Relaxed structures from a DFT study of Si at the coincidence interface of Ru(0001) with O-terminated α-quartz SiO2(0001)

They can include metastable forms and reference structures, such as a clean host or a free molecule. Learned potentials proposed many of the starting structures, and made any amorphous part.

A periodic cell (O48Ru91Si21), relaxed in r2SCAN with the first 25 atoms held:
160
Lattice="9.4652 2.342 0 -6.7608 7.0261 0 0.3336 -0.0335 25.4261" pbc="T T T"
Si 2.09 1.326 21.896
Si 6.592 3.058 21.914
Si 3.557 6.033 21.892
Si -1.089 5.077 21.99
O 6.552 4.449 22.728
O 3.452 4.636 22.679
O 1.813 2.608 22.83
O -4.709 7.048 22.891
O 6.249 1.89 23.028
O -1.665 6.231 23.013
O 3.222 7.204 22.991
O -0.812 3.856 23.058
Ru -3.401 7.061 24.588
Ru -0.599 7.055 24.646
Ru 7.449 2.318 24.739
Ru -0.624 2.4 24.715
Ru 2.076 2.408 24.726
Ru 4.856 2.367 24.683
Ru -1.95 4.682 24.677
Ru 0.694 4.678 24.705
Ru 3.458 4.68 24.659
Ru 6.185 4.686 24.655
Ru 2.101 7.044 24.679
Ru -5.979 7.071 24.673
Ru 4.692 7.06 24.674
Ru 1.768 0.82 1.283
Ru -2.313 3.166 1.297
Ru 0.406 3.163 1.32
Ru 3.12 3.168 1.3
Ru 5.812 3.189 1.313
Ru 8.527 3.164 1.291
Ru -3.656 5.525 1.257
Ru -0.956 5.528 1.282
Ru 1.757 5.507 1.274
Ru 4.465 5.512 1.275
Ru -2.296 7.846 1.273
Ru 0.405 7.85 1.322
Ru 3.092 7.858 1.306
Ru -0.942 2.372 3.436
Ru 1.774 2.374 3.423
Ru 4.463 2.373 3.418
Ru 7.179 2.384 3.434
Ru -2.305 4.721 3.409
Ru 0.419 4.724 3.416
Ru 3.119 4.718 3.427
Ru 5.81 4.729 3.425
Ru -6.347 7.066 3.425
Ru -3.639 7.061 3.417
Ru -0.942 7.06 3.42
Ru 1.763 7.05 3.425
Ru 4.472 7.057 3.415
Ru 1.779 0.79 5.559
Ru -2.286 3.142 5.556
Ru 0.422 3.14 5.559
Ru 3.127 3.138 5.561
Ru 5.83 3.137 5.561
Ru 8.537 3.135 5.556
Ru -3.637 5.481 5.551
Ru -0.933 5.479 5.555
Ru 1.771 5.478 5.56
Ru 4.479 5.484 5.558
Ru -2.284 7.82 5.554
Ru 0.419 7.819 5.553
Ru 3.126 7.817 5.564
Ru -0.927 2.336 7.685
Ru 1.78 2.329 7.685
Ru 4.498 2.333 7.687
Ru 7.193 2.34 7.687
Ru -2.266 4.684 7.697
Ru 0.422 4.687 7.685
Ru 3.138 4.692 7.688
Ru 5.837 4.676 7.69
Ru -6.331 7.023 7.682
Ru -3.615 7.015 7.695
Ru -0.929 7.017 7.692
Ru 1.781 7.024 7.692
Ru 4.492 7.025 7.695
Ru 1.813 0.716 9.792
Ru -2.271 3.094 9.809
Ru 0.416 3.107 9.782
Ru 3.154 3.123 9.777
Ru 5.843 3.104 9.841
Ru 8.554 3.111 9.813
Ru 1.801 5.444 9.821
Ru 4.49 5.448 9.83
Ru -3.608 5.456 9.847
Ru -2.278 7.78 9.835
Ru 0.422 7.782 9.823
Ru 3.128 7.776 9.817
Ru -0.919 5.466 9.861
Ru 1.789 2.306 11.761
Ru 4.465 2.308 11.834
Ru 7.225 2.331 11.834
Ru 0.474 4.619 11.835
Ru 3.185 4.651 11.841
Ru -6.364 6.984 11.823
Ru -0.889 2.309 11.856
Ru -2.281 4.566 11.858
Ru 5.842 4.709 11.89
Ru -0.882 7.014 11.931
Ru 1.739 6.975 11.862
Ru 4.466 7.045 11.857
Ru -3.621 6.969 12.016
O 4.486 1.198 13.6
O -3.05 3.561 13.569
O -4.419 5.738 13.685
O 0.475 6.886 13.668
O 2.569 9.092 13.747
O -0.897 2.266 13.867
Si 1.791 2.944 13.952
O 0.943 4.348 14.085
O 3.239 3.302 14.65
Si -3.659 4.641 14.618
Si -0.331 1.011 14.654
Si 0.944 5.841 14.798
Si 4.37 2.139 14.91
O 1.209 1.713 15.192
O 5.789 2.781 15.308
O 2.39 6.262 15.34
O -2.484 5.37 15.461
O 4.916 6.199 15.726
O 8.366 2.934 16.006
O 3.687 1.313 16.14
O 0.028 5.563 16.074
Si 6.857 2.657 16.525
Si 3.508 6.032 16.477
Si 2.145 1.38 16.599
Si -1.411 5.132 16.636
O -1.436 3.598 17.146
O -0.059 8.205 17.142
O 3.34 4.584 17.175
O -5.052 6.993 17.161
O 1.772 2.567 17.603
O 6.55 3.772 17.637
O 3.337 7.075 17.693
O -1.63 6.13 17.886
Si -2.172 2.706 18.285
Si 2.409 3.891 18.299
Si -5.616 6.084 18.387
Si -0.854 7.473 18.354
O 1.229 4.854 18.83
O 4.74 1.414 18.88
O 6.121 5.912 18.958
O 2.56 9.137 19.036
O -1.082 2.217 19.372
O -4.432 5.853 19.471
O 0.237 7.163 19.507
O 3.27 3.46 19.577
Si -0.431 0.938 20.119
Si 4.272 2.327 20.117
Si -3.592 4.629 20.146
Si 1.114 5.92 20.056
O 2.584 6.284 20.596
O 0.998 1.343 20.715
O 5.556 3.076 20.698
O -2.149 5.001 20.774
O 3.557 1.394 21.21
O 8.059 2.755 21.285
O 0.349 5.326 21.337
O 5.034 6.316 21.331

A periodic cell (O48Ru91Si21), relaxed in r2SCAN with the first 25 atoms held:
160
Lattice="9.4652 2.342 0 -6.7608 7.0261 0 0.3336 -0.0335 25.4261" pbc="T T T"
Si 2.09 1.326 21.896
Si 6.592 3.058 21.914
Si 3.557 6.033 21.892
Si -1.089 5.077 21.99
O 6.552 4.449 22.728
O 3.452 4.636 22.679
O 1.813 2.608 22.83
O -4.709 7.048 22.891
O 6.249 1.89 23.028
O -1.665 6.231 23.013
O 3.222 7.204 22.991
O -0.812 3.856 23.058
Ru -3.401 7.061 24.588
Ru -0.599 7.055 24.646
Ru 7.449 2.318 24.739
Ru -0.624 2.4 24.715
Ru 2.076 2.408 24.726
Ru 4.856 2.367 24.683
Ru -1.95 4.682 24.677
Ru 0.694 4.678 24.705
Ru 3.458 4.68 24.659
Ru 6.185 4.686 24.655
Ru 2.101 7.044 24.679
Ru -5.979 7.071 24.673
Ru 4.692 7.06 24.674
Ru 1.762 0.828 1.286
Ru -2.32 3.175 1.298
Ru 0.399 3.171 1.321
Ru 3.114 3.175 1.301
Ru 5.805 3.198 1.314
Ru 8.521 3.172 1.291
Ru -3.664 5.533 1.26
Ru -0.962 5.536 1.283
Ru 1.751 5.515 1.274
Ru 4.46 5.521 1.275
Ru -2.303 7.854 1.274
Ru 0.398 7.859 1.323
Ru 3.085 7.867 1.302
Ru -0.959 2.392 3.44
Ru 1.756 2.393 3.425
Ru 4.449 2.393 3.426
Ru 7.163 2.404 3.437
Ru -2.32 4.74 3.41
Ru 0.402 4.744 3.418
Ru 3.102 4.74 3.427
Ru 5.796 4.749 3.425
Ru -6.362 7.085 3.432
Ru -3.655 7.08 3.417
Ru -0.957 7.08 3.423
Ru 1.75 7.07 3.428
Ru 4.453 7.079 3.428
Ru 1.752 0.827 5.573
Ru -2.312 3.174 5.561
Ru 0.395 3.174 5.563
Ru 3.102 3.174 5.556
Ru 5.8 3.17 5.569
Ru 8.51 3.168 5.561
Ru -3.664 5.513 5.56
Ru -0.957 5.514 5.556
Ru 1.749 5.513 5.571
Ru 4.45 5.517 5.568
Ru -2.309 7.853 5.554
Ru 0.395 7.853 5.561
Ru 3.1 7.852 5.572
Ru -0.958 2.385 7.691
Ru 1.742 2.382 7.684
Ru 4.452 2.383 7.697
Ru 7.156 2.389 7.689
Ru -2.304 4.732 7.691
Ru 0.386 4.73 7.694
Ru 3.095 4.725 7.694
Ru 5.8 4.723 7.694
Ru -6.36 7.072 7.694
Ru -3.663 7.075 7.679
Ru -0.959 7.073 7.691
Ru 1.745 7.074 7.701
Ru 4.448 7.068 7.709
Ru 0.376 3.15 9.813
Ru 5.791 3.144 9.85
Ru -2.299 3.158 9.805
Ru 3.103 3.165 9.823
Ru 8.506 3.166 9.813
Ru -3.661 5.526 9.82
Ru -0.954 5.529 9.841
Ru 1.768 5.503 9.831
Ru 4.438 5.485 9.823
Ru -2.306 7.831 9.835
Ru 0.385 7.841 9.828
Ru 3.107 7.831 9.839
Ru 1.769 0.808 9.853
Ru 0.385 0.046 11.843
Ru 1.713 2.382 11.835
Ru 7.17 2.402 11.834
Ru -2.337 4.685 11.824
Ru 0.417 4.683 11.817
Ru 5.83 4.743 11.829
Ru -0.968 2.35 11.881
Ru 4.424 2.427 11.923
Ru 3.046 4.684 11.894
Ru 1.693 7.04 11.899
Ru 4.48 7.044 11.925
Ru -3.647 7.08 11.897
Ru -0.904 7.066 11.969
O -3.455 3.925 13.457
O -2.27 7.948 13.504
O 3.959 3.386 13.748
O 1.4 4.433 13.674
O 0.509 6.947 13.733
O -1.117 2.208 13.906
Si 3.3 7.665 13.878
O 2.474 9.095 13.953
Si 4.478 2.148 14.644
Si 1.09 5.706 14.594
Si -0.343 1.153 14.801
O -4.856 5.677 14.829
Si -3.665 4.564 14.927
O 2.596 6.448 15.144
O 1.15 1.591 15.204
O 5.96 2.529 15.181
O -2.326 5.231 15.485
O 3.612 1.702 15.939
O 0.267 5.277 15.911
O 5.114 5.805 15.919
O 8.383 2.979 16.137
Si 2.11 1.462 16.494
Si 6.863 2.596 16.516
Si 3.614 6.012 16.485
Si -1.175 4.989 16.602
O 3.056 4.63 17.027
O -1.354 3.483 17.147
O 0.049 8.161 17.183
O -4.773 7.082 17.259
O 1.659 2.568 17.581
O 6.437 3.741 17.574
O 3.49 7.147 17.593
O -1.379 6.038 17.803
Si -2.197 2.622 18.247
Si 2.319 3.86 18.256
Si -5.473 6.143 18.366
Si -0.767 7.424 18.363
O 4.772 1.306 18.866
O 1.186 4.802 18.906
O 6.141 5.882 18.932
O 2.655 9.104 19.021
O -1.14 2.103 19.342
O 3.364 3.448 19.399
O -4.36 5.828 19.495
O 0.282 7.16 19.558
Si 4.293 2.3 20.048
Si -0.425 0.877 20.112
Si -3.561 4.578 20.146
Si 1.127 5.901 20.102
O 2.616 6.258 20.576
O 0.972 1.348 20.735
O 5.56 3.047 20.681
O -2.109 4.95 20.753
O 3.526 1.423 21.154
O 8.054 2.706 21.278
O 5.047 6.292 21.333
O 0.373 5.352 21.402

A periodic cell (O48Ru90Si21), relaxed in r2SCAN with the first 25 atoms held:
159
Lattice="9.4652 2.342 0 -6.7608 7.0261 0 0.3336 -0.0335 25.4261" pbc="T T T"
Si 2.09 1.326 21.896
Si 6.592 3.058 21.914
Si 3.557 6.033 21.892
Si -1.089 5.077 21.99
O 6.552 4.449 22.728
O 3.452 4.636 22.679
O 1.813 2.608 22.83
O -4.709 7.048 22.891
O 6.249 1.89 23.028
O -1.665 6.231 23.013
O 3.222 7.204 22.991
O -0.812 3.856 23.058
Ru -3.401 7.061 24.588
Ru -0.599 7.055 24.646
Ru 7.449 2.318 24.739
Ru -0.624 2.4 24.715
Ru 2.076 2.408 24.726
Ru 4.856 2.367 24.683
Ru -1.95 4.682 24.677
Ru 0.694 4.678 24.705
Ru 3.458 4.68 24.659
Ru 6.185 4.686 24.655
Ru 2.101 7.044 24.679
Ru -5.979 7.071 24.673
Ru 4.692 7.06 24.674
Ru 1.764 0.84 1.29
Ru -2.319 3.186 1.303
Ru 0.401 3.183 1.326
Ru 3.117 3.185 1.304
Ru 5.806 3.208 1.313
Ru 8.522 3.181 1.297
Ru -3.662 5.545 1.264
Ru -0.961 5.547 1.287
Ru 1.752 5.526 1.28
Ru 4.461 5.53 1.281
Ru -2.302 7.866 1.278
Ru 0.398 7.869 1.329
Ru 3.086 7.878 1.311
Ru 0.404 0.085 3.442
Ru -0.954 2.418 3.446
Ru 1.764 2.416 3.433
Ru 4.453 2.417 3.449
Ru 7.165 2.425 3.446
Ru -2.318 4.766 3.423
Ru 0.406 4.768 3.428
Ru 3.107 4.761 3.437
Ru 5.796 4.769 3.432
Ru -3.651 7.106 3.428
Ru -0.956 7.106 3.431
Ru 1.75 7.096 3.436
Ru 4.461 7.101 3.428
Ru 1.766 0.866 5.593
Ru -2.303 3.217 5.565
Ru 0.403 3.21 5.573
Ru 3.109 3.209 5.576
Ru 5.805 3.208 5.581
Ru 8.522 3.207 5.565
Ru 1.754 5.55 5.573
Ru -3.66 5.559 5.572
Ru -0.949 5.555 5.57
Ru 4.458 5.558 5.581
Ru -2.304 7.892 5.581
Ru 0.395 7.89 5.581
Ru 3.109 7.893 5.586
Ru 0.421 0.104 7.718
Ru -0.951 2.438 7.701
Ru 1.757 2.43 7.707
Ru 4.457 2.425 7.746
Ru 7.163 2.429 7.688
Ru -2.295 4.787 7.71
Ru 0.388 4.781 7.712
Ru 3.118 4.779 7.707
Ru 5.808 4.784 7.686
Ru -3.643 7.131 7.741
Ru -0.963 7.129 7.716
Ru 1.742 7.127 7.71
Ru 4.464 7.113 7.724
Ru -2.3 3.209 9.813
Ru 0.393 3.198 9.828
Ru 5.826 3.217 9.808
Ru 8.512 3.216 9.814
Ru 4.448 5.537 9.848
Ru 1.76 5.565 9.81
Ru 0.363 7.903 9.847
Ru 3.098 7.889 9.809
Ru 1.797 0.867 9.891
Ru 3.115 3.228 9.866
Ru -3.654 5.583 9.868
Ru -0.964 5.598 9.873
Ru -2.332 7.931 9.998
Ru 0.346 0.049 11.822
Ru 0.449 4.749 11.808
Ru 1.681 7.117 11.833
Ru 4.427 7.132 11.849
Ru -0.924 2.415 11.856
Ru 1.731 2.458 11.89
Ru 7.23 2.452 11.894
Si 4.608 2.706 11.877
Ru -2.318 4.682 11.865
Ru 3.016 4.838 11.909
Ru 5.84 4.848 11.894
Ru -0.875 7.064 12.049
Ru -3.745 6.945 12.111
O 3.799 2.609 13.376
O 8.796 2.177 13.562
O -3.036 3.659 13.573
O 1.658 4.503 13.598
O 0.536 6.862 13.622
O -2.186 7.297 13.642
O -4.646 5.696 13.723
O -0.79 2.424 13.812
Si 4.442 1.635 14.543
Si -0.417 1.071 14.598
Si -3.824 4.609 14.633
Si 1.024 5.648 14.599
O 1.11 1.239 15.096
O 5.781 2.392 15.053
O -0.155 5.004 15.482
O 4.686 6.009 15.53
O -2.764 5.31 15.622
O 2.108 6.308 15.584
O 3.538 1.417 15.85
O 8.199 3.016 15.909
Si 2.028 1.246 16.413
Si 6.732 2.551 16.366
Si -1.436 4.914 16.453
Si 3.392 5.944 16.482
O -1.569 3.42 17.043
O 3.222 4.452 17.058
O -0.014 8.134 17.072
O -4.886 6.893 17.208
O 1.654 2.442 17.435
O 6.305 3.677 17.454
O -1.313 5.944 17.687
O 3.489 6.944 17.732
Si 2.361 3.684 18.189
Si 7.179 4.851 18.172
Si -0.717 7.319 18.271
Si -5.487 5.984 18.393
O 4.842 1.135 18.923
O 1.248 4.635 18.882
O 6.119 5.723 19.013
O 2.689 8.979 19.103
O -1.146 1.951 19.172
O 3.332 3.213 19.369
O 0.402 7.042 19.393
O -4.298 5.756 19.468
Si 1.169 5.782 20.031
Si -0.413 0.833 20.081
Si 4.328 2.162 20.053
Si -3.544 4.501 20.153
O 2.635 6.17 20.564
O 0.965 1.36 20.729
O 5.549 2.993 20.689
O -2.099 4.893 20.758
O 3.55 1.345 21.202
O 8.057 2.74 21.28
O 0.357 5.348 21.354
O 5.055 6.306 21.381

A periodic cell (O48Ru90Si21), relaxed in r2SCAN with the first 25 atoms held:
159
Lattice="9.4652 2.342 0 -6.7608 7.0261 0 0.3336 -0.0335 25.4261" pbc="T T T"
Si 2.09 1.326 21.896
Si 6.592 3.058 21.914
Si 3.557 6.033 21.892
Si -1.089 5.077 21.99
O 6.552 4.449 22.728
O 3.452 4.636 22.679
O 1.813 2.608 22.83
O -4.709 7.048 22.891
O 6.249 1.89 23.028
O -1.665 6.231 23.013
O 3.222 7.204 22.991
O -0.812 3.856 23.058
Ru -3.401 7.061 24.588
Ru -0.599 7.055 24.646
Ru 7.449 2.318 24.739
Ru -0.624 2.4 24.715
Ru 2.076 2.408 24.726
Ru 4.856 2.367 24.683
Ru -1.95 4.682 24.677
Ru 0.694 4.678 24.705
Ru 3.458 4.68 24.659
Ru 6.185 4.686 24.655
Ru 2.101 7.044 24.679
Ru -5.979 7.071 24.673
Ru 4.692 7.06 24.674
Ru 1.761 0.834 1.289
Ru -2.318 3.179 1.299
Ru 0.4 3.175 1.321
Ru 3.115 3.18 1.305
Ru 5.806 3.202 1.318
Ru 8.521 3.178 1.294
Ru -3.662 5.54 1.263
Ru -0.962 5.541 1.287
Ru 1.752 5.52 1.28
Ru 4.46 5.525 1.281
Ru -2.302 7.858 1.278
Ru 0.398 7.863 1.328
Ru 3.086 7.871 1.311
Ru 1.759 2.401 3.429
Ru 4.451 2.404 3.433
Ru 7.165 2.415 3.442
Ru 3.105 4.747 3.438
Ru -2.315 4.751 3.417
Ru 0.403 4.753 3.421
Ru 5.798 4.754 3.428
Ru -6.359 7.098 3.431
Ru -3.653 7.091 3.431
Ru -0.956 7.091 3.434
Ru 1.749 7.082 3.434
Ru 4.46 7.088 3.425
Ru -0.957 2.404 3.462
Ru 1.758 0.843 5.591
Ru -2.311 3.189 5.568
Ru 0.402 3.19 5.572
Ru 3.109 3.19 5.572
Ru 5.803 3.187 5.597
Ru 8.515 3.182 5.569
Ru -3.662 5.533 5.568
Ru -0.954 5.53 5.585
Ru 1.753 5.529 5.572
Ru 4.453 5.533 5.571
Ru -2.306 7.871 5.574
Ru 0.396 7.867 5.568
Ru 3.105 7.867 5.58
Ru 0.414 0.069 7.695
Ru -0.954 2.408 7.7
Ru 1.754 2.399 7.7
Ru 4.461 2.399 7.734
Ru 7.156 2.408 7.703
Ru 3.113 4.749 7.726
Ru 5.797 4.739 7.7
Ru -2.3 4.751 7.699
Ru 0.39 4.754 7.698
Ru -3.647 7.094 7.728
Ru -0.965 7.097 7.722
Ru 1.746 7.095 7.715
Ru 4.46 7.082 7.721
Ru -2.289 3.161 9.792
Ru 0.368 3.152 9.793
Ru 8.511 3.222 9.791
Ru 1.773 5.52 9.824
Ru 0.377 7.866 9.847
Ru 3.096 7.856 9.807
Ru 1.792 0.831 9.864
Ru 3.12 3.201 9.85
Ru 5.804 3.17 9.884
Ru -3.65 5.543 9.855
Ru 4.447 5.521 9.863
Ru -0.962 5.554 9.861
Ru -2.311 7.859 9.904
Ru 0.362 0.047 11.806
Ru 0.411 4.697 11.812
Ru 1.694 7.085 11.841
Ru 1.708 2.401 11.855
Ru 4.427 2.521 11.941
Ru 7.273 2.487 11.889
Ru -2.27 4.609 11.87
Ru 5.83 4.791 11.897
Ru 4.435 7.158 11.855
Ru 3.043 4.717 11.95
Ru -3.719 6.971 12.048
Ru -0.842 7.066 12.006
Si -0.88 2.465 12.171
O -2.233 7.964 13.382
O 8.906 2.15 13.606
O -3.05 3.625 13.582
O 1.54 4.542 13.576
O 0.475 6.927 13.649
O -4.548 5.752 13.706
O -0.782 2.365 13.841
O 3.896 3.314 13.784
Si -0.308 1.028 14.641
Si 4.487 2.084 14.637
Si -3.727 4.674 14.623
Si 1.055 5.731 14.596
O 1.225 1.298 15.076
O 5.959 2.493 15.14
O 2.269 6.374 15.432
O -2.571 5.421 15.469
O 0.008 5.095 15.638
O 4.841 6.168 15.658
O 3.648 1.538 15.895
O 8.372 3.009 16
Si 2.122 1.336 16.416
Si 6.889 2.582 16.459
Si -1.365 5.005 16.467
Si 3.457 6.053 16.467
O -1.559 3.51 17.039
O 3.273 4.571 17.073
O 0.085 8.157 17.143
O -4.788 6.987 17.229
O 1.695 2.545 17.402
O 6.436 3.708 17.527
O -1.35 6.027 17.713
O 3.435 7.082 17.7
Si -2.246 2.618 18.203
Si 2.385 3.787 18.175
Si -0.719 7.383 18.308
Si -5.491 6.093 18.379
O 1.249 4.731 18.842
O 4.832 1.238 18.888
O 6.102 5.823 18.974
O 2.667 9.128 19.022
O -1.12 2.126 19.255
O 3.317 3.294 19.382
O -4.36 5.816 19.509
O 0.34 7.087 19.484
Si 4.307 2.224 20.049
Si 1.155 5.819 20.045
Si -0.423 0.92 20.078
Si -3.569 4.56 20.155
O 2.622 6.204 20.575
O 0.964 1.381 20.741
O 5.532 3.029 20.704
O -2.119 4.938 20.763
O 3.54 1.366 21.177
O 8.046 2.756 21.248
O 0.362 5.31 21.351
O 5.052 6.305 21.369

A periodic cell (O48Ru90Si21), relaxed in r2SCAN with the first 25 atoms held:
159
Lattice="9.4652 2.342 0 -6.7608 7.0261 0 0.3336 -0.0335 25.4261" pbc="T T T"
Si 2.09 1.326 21.896
Si 6.592 3.058 21.914
Si 3.557 6.033 21.892
Si -1.089 5.077 21.99
O 6.552 4.449 22.728
O 3.452 4.636 22.679
O 1.813 2.608 22.83
O -4.709 7.048 22.891
O 6.249 1.89 23.028
O -1.665 6.231 23.013
O 3.222 7.204 22.991
O -0.812 3.856 23.058
Ru -3.401 7.061 24.588
Ru -0.599 7.055 24.646
Ru 7.449 2.318 24.739
Ru -0.624 2.4 24.715
Ru 2.076 2.408 24.726
Ru 4.856 2.367 24.683
Ru -1.95 4.682 24.677
Ru 0.694 4.678 24.705
Ru 3.458 4.68 24.659
Ru 6.185 4.686 24.655
Ru 2.101 7.044 24.679
Ru -5.979 7.071 24.673
Ru 4.692 7.06 24.674
Ru 1.756 0.831 1.286
Ru -2.325 3.179 1.302
Ru 0.394 3.174 1.326
Ru 3.11 3.18 1.307
Ru 5.799 3.201 1.319
Ru 8.519 3.174 1.295
Ru -3.668 5.539 1.265
Ru -0.968 5.541 1.287
Ru 1.745 5.518 1.28
Ru 4.455 5.524 1.281
Ru -2.307 7.857 1.278
Ru 0.393 7.863 1.329
Ru 3.08 7.873 1.306
Ru -0.968 2.401 3.445
Ru 1.746 2.4 3.43
Ru 4.439 2.401 3.434
Ru 7.153 2.411 3.444
Ru -2.332 4.749 3.421
Ru 3.09 4.747 3.439
Ru 0.391 4.751 3.427
Ru 5.785 4.755 3.434
Ru -3.667 7.086 3.428
Ru -0.968 7.09 3.437
Ru 1.738 7.082 3.432
Ru 4.445 7.087 3.424
Ru -6.372 7.094 3.455
Ru 1.736 0.84 5.58
Ru -2.329 3.188 5.567
Ru 0.381 3.185 5.589
Ru 3.087 3.188 5.572
Ru 5.779 3.184 5.582
Ru 8.494 3.181 5.571
Ru -3.684 5.529 5.588
Ru -0.975 5.527 5.574
Ru 1.729 5.522 5.577
Ru 4.436 5.529 5.574
Ru -2.327 7.867 5.568
Ru 0.376 7.865 5.585
Ru 3.085 7.867 5.587
Ru 0.38 0.064 7.722
Ru -0.983 2.4 7.697
Ru 1.725 2.401 7.7
Ru 4.429 2.393 7.729
Ru 7.129 2.402 7.697
Ru -2.328 4.748 7.711
Ru 0.36 4.746 7.711
Ru 3.086 4.746 7.726
Ru 5.773 4.736 7.718
Ru -3.676 7.085 7.715
Ru -0.995 7.095 7.721
Ru 1.72 7.092 7.702
Ru 4.434 7.083 7.71
Ru 1.737 0.806 9.847
Ru -2.343 3.17 9.819
Ru 0.347 3.165 9.818
Ru 8.492 3.172 9.819
Ru 1.738 5.516 9.821
Ru 0.348 7.861 9.845
Ru 3.073 7.882 9.825
Ru 3.093 3.192 9.851
Ru 5.763 3.171 9.874
Ru -3.682 5.543 9.87
Ru 4.403 5.513 9.866
Ru -0.991 5.553 9.861
Ru -2.349 7.856 9.901
Ru 1.685 2.394 11.85
Ru 0.409 4.719 11.806
Ru 1.665 7.074 11.835
Si 0.417 0.053 11.94
Ru -0.968 2.387 11.866
Ru 7.154 2.415 11.861
Ru 4.42 2.522 11.94
Ru -2.326 4.635 11.864
Ru 2.976 4.709 11.948
Ru 5.788 4.806 11.899
Ru 4.421 7.131 11.867
Ru -0.887 7.064 12.009
Ru -3.762 6.973 12.08
O -2.26 7.984 13.392
O 2.537 9.214 13.503
O -3.033 3.623 13.559
O 1.505 4.537 13.579
O -4.502 5.747 13.742
O 0.506 6.965 13.659
O -0.84 2.317 13.849
O 3.934 3.356 13.788
Si -0.212 1.058 14.611
Si 4.51 2.115 14.637
Si -3.669 4.666 14.633
Si 1.095 5.758 14.596
O 1.284 1.417 15.102
O 6.013 2.477 15.088
O -2.488 5.409 15.446
O 2.369 6.371 15.362
O 0.089 5.169 15.702
O 4.927 6.161 15.695
O 3.7 1.592 15.927
O 8.46 2.839 15.9
Si 2.171 1.386 16.445
Si 6.959 2.548 16.402
Si -1.307 5.027 16.483
Si 3.512 6.062 16.453
O -1.473 3.527 17.049
O 3.298 4.595 17.085
O 0.086 8.148 17.131
O -4.761 7.019 17.224
O 6.544 3.714 17.443
O 1.734 2.568 17.455
O -1.366 6.046 17.731
O 3.448 7.112 17.665
Si -2.196 2.622 18.179
Si 2.405 3.833 18.199
Si -0.733 7.41 18.308
Si -5.469 6.11 18.361
O 1.257 4.782 18.835
O 4.82 1.285 18.866
O 6.128 5.809 18.943
O 2.686 9.131 19.016
O -1.103 2.126 19.26
O 3.325 3.355 19.422
O -4.34 5.804 19.485
O 0.315 7.122 19.501
Si 1.145 5.856 20.049
Si -0.417 0.913 20.079
Si 4.301 2.248 20.052
Si -3.56 4.54 20.132
O 2.61 6.235 20.586
O 0.967 1.376 20.744
O 5.539 3.033 20.703
O -2.121 4.921 20.765
O 3.537 1.373 21.169
O 8.047 2.752 21.246
O 0.358 5.319 21.348
O 5.045 6.284 21.338
